Relaxed crystal structures

Rb4Fe2O5 (C2/c), relaxed in r2SCAN+U:
{"group": "C2/c", "cell": {"a": 7.122, "b": 17.53, "c": 7.255, "beta": 104.42}, "sites": [["Rb", "4e", 0, 0.0216, 0.25], ["Rb", "4e", 0, 0.4632, 0.25], ["Rb", "8f", 0.1466, 0.3211, 0.6133], ["Fe", "8f", 0.1494, 0.1549, 0.9032], ["O", "4c", 0.25, 0.25, 0], ["O", "8f", 0.1284, 0.148, 0.6324], ["O", "8f", 0.2172, 0.4228, 0.9577]]}

Na3CaFeO4 (P-1), relaxed in r2SCAN+U:
{"group": "P-1", "cell": {"a": 5.868, "b": 5.747, "c": 8.429, "alpha": 72.95, "beta": 87.13, "gamma": 67.35}, "sites": [["Na", "2i", 0.2283, 0.0578, 0.3785], ["Na", "2i", 0.235, 0.7394, 0.1638], ["Na", "2i", 0.2524, 0.2748, 0.9967], ["Ca", "2i", 0.2688, 0.4483, 0.5826], ["Fe", "2i", 0.2844, 0.9004, 0.7471], ["O", "2i", 0.0269, 0.2021, 0.6008], ["O", "2i", 0.1217, 0.728, 0.9022], ["O", "2i", 0.4707, 0.0765, 0.8016], ["O", "2i", 0.5048, 0.3181, 0.3783]]}
